Relaxed structures: I41/a BaWO4(001) on Fd-3m CoCr2O4(100)

1 cell of BaWO4(001) on 1 of CoCr2O4(100), with [100] along [011]; the film is strained by +4.7% and +4.7% in the plane and −5.9% along its normal. The learned potential PET-MAD placed the film on the substrate, for up to three pairs of terminations. DFT then relaxed up to 6 Å on each side of the interface, with the rest of the substrate held and the rest of the film rigid, and the same atoms of each slab alone.

The strained slab of I41/a BaWO4(001) alone (6 Ba, 24 O and 6 W atoms), relaxed in r2SCAN+rVV10:
36
Lattice="5.8707 0 0 0 5.8707 0 0 0 30.24" pbc="T T F"
O 5.673 0.812 6.804
O 3.313 4.999 6.807
Ba 1.562 2.906 7.733
W 4.495 5.839 7.81
O 3.625 1.277 8.727
O 5.371 4.528 8.72
O 0.763 1.238 9.708
O 2.364 4.57 9.711
Ba 4.5 2.905 10.694
W 1.565 5.842 10.693
O 2.811 0.788 11.686
O 0.317 5.027 11.686
O 0.317 2.088 12.651
O 2.813 3.72 12.653
W 1.566 2.903 13.645
Ba 4.501 5.842 13.644
O 2.383 1.654 14.638
O 0.748 4.149 14.638
O 5.318 1.656 15.608
O 3.684 4.152 15.605
W 4.501 2.905 16.598
Ba 1.565 5.84 16.599
O 3.252 2.092 17.593
O 5.746 3.723 17.593
O 5.749 0.784 18.56
O 3.252 5.024 18.558
W 4.502 5.837 19.549
Ba 1.564 2.905 19.561
O 3.702 1.237 20.528
O 5.297 4.561 20.525
O 0.69 1.277 21.544
O 2.44 4.521 21.549
Ba 4.498 2.903 22.518
W 1.565 5.836 22.453
O 2.749 0.823 23.443
O 0.375 4.984 23.442

The interface (6 Ba, 9 Co, 18 Cr, 60 O and 6 W atoms), relaxed in r2SCAN+rVV10:
99
Lattice="5.8707 0 0 0 5.8707 0 0 0 50.4" pbc="T T F"
O 1.274 0.943 6.726
O 4.358 5.596 6.703
Cr 2.889 0.494 7.069
Co 5.846 0.055 7.761
O 2.992 1.593 8.817
O 2.875 4.175 8.868
Cr 1.483 2.883 9.013
O 0.007 4.242 8.994
O 5.824 1.663 9.076
Cr 4.352 2.994 9.067
Co 2.94 5.802 10
O 1.328 2.924 10.976
O 4.535 2.963 11.001
Cr 0.02 4.411 11.035
O 1.333 0.003 11.132
Cr 5.854 1.473 11.054
O 4.54 5.866 11.136
Co 2.923 2.937 12.111
O 0 1.339 13.037
O 0 4.532 13.037
Cr 1.468 0 13.128
Cr 4.403 0 13.128
O 2.935 1.339 13.219
O 2.935 4.532 13.219
Co 0 2.935 14.166
O 1.596 0 15.113
O 4.275 0 15.113
Cr 2.935 1.468 15.204
Cr 2.935 4.403 15.204
O 1.596 2.935 15.294
O 4.275 2.935 15.294
Co 0 0 16.241
O 2.935 1.596 17.189
O 2.935 4.275 17.189
Cr 1.468 2.935 17.279
Cr 4.403 2.935 17.279
O 0 1.596 17.37
O 0 4.275 17.37
Co 2.935 0 18.317
O 1.339 2.935 19.264
O 4.532 2.935 19.264
O 1.339 0 19.446
O 4.532 0 19.446
Cr 0 1.468 19.355
Cr 0 4.403 19.355
Co 2.936 2.932 20.424
O 0.019 1.31 21.318
O 0 4.556 21.306
Cr 1.509 5.838 21.41
Cr 4.407 0.013 21.469
O 2.952 1.343 21.58
O 2.992 4.515 21.587
Co 5.755 2.943 22.334
O 1.626 5.788 23.313
O 1.53 3.023 23.448
O 4.235 0.045 23.48
Cr 2.759 1.485 23.586
Cr 2.977 4.377 23.619
O 4.296 2.898 23.664
Co 0.052 5.793 24.403
Cr 0.159 2.662 24.875
O 1.426 1.381 25.258
O 5.825 4.351 25.595
O 3.054 4.412 25.726
O 4.797 1.986 26.32
W 3.924 3.431 26.985
Ba 0.967 0.2 27.395
O 2.579 2.764 27.944
O 4.946 4.268 28.198
O 5.179 1.248 29.28
O 2.631 5.541 29.323
Ba 0.974 3.34 30.19
W 3.942 0.425 30.271
O 3.136 1.676 31.253
O 4.768 5.053 31.253
O 0.198 1.676 32.218
O 1.829 5.051 32.22
W 1.012 0.428 33.212
Ba 3.951 3.363 33.211
O 2.258 1.245 34.205
O 5.634 5.482 34.205
O 5.636 2.546 35.175
O 2.262 4.18 35.172
Ba 3.95 0.428 36.166
W 1.015 3.364 36.165
O 1.832 2.118 37.16
O 0.201 4.612 37.16
O 4.764 2.115 38.127
O 3.133 4.612 38.125
Ba 1.015 0.429 39.128
W 3.946 3.363 39.116
O 2.67 2.567 40.092
O 5.217 4.162 40.095
O 5.257 1.304 41.111
O 2.63 5.424 41.116
W 3.945 0.429 42.02
Ba 1.012 3.366 42.085
O 3.094 1.618 43.009
O 4.803 5.115 43.01
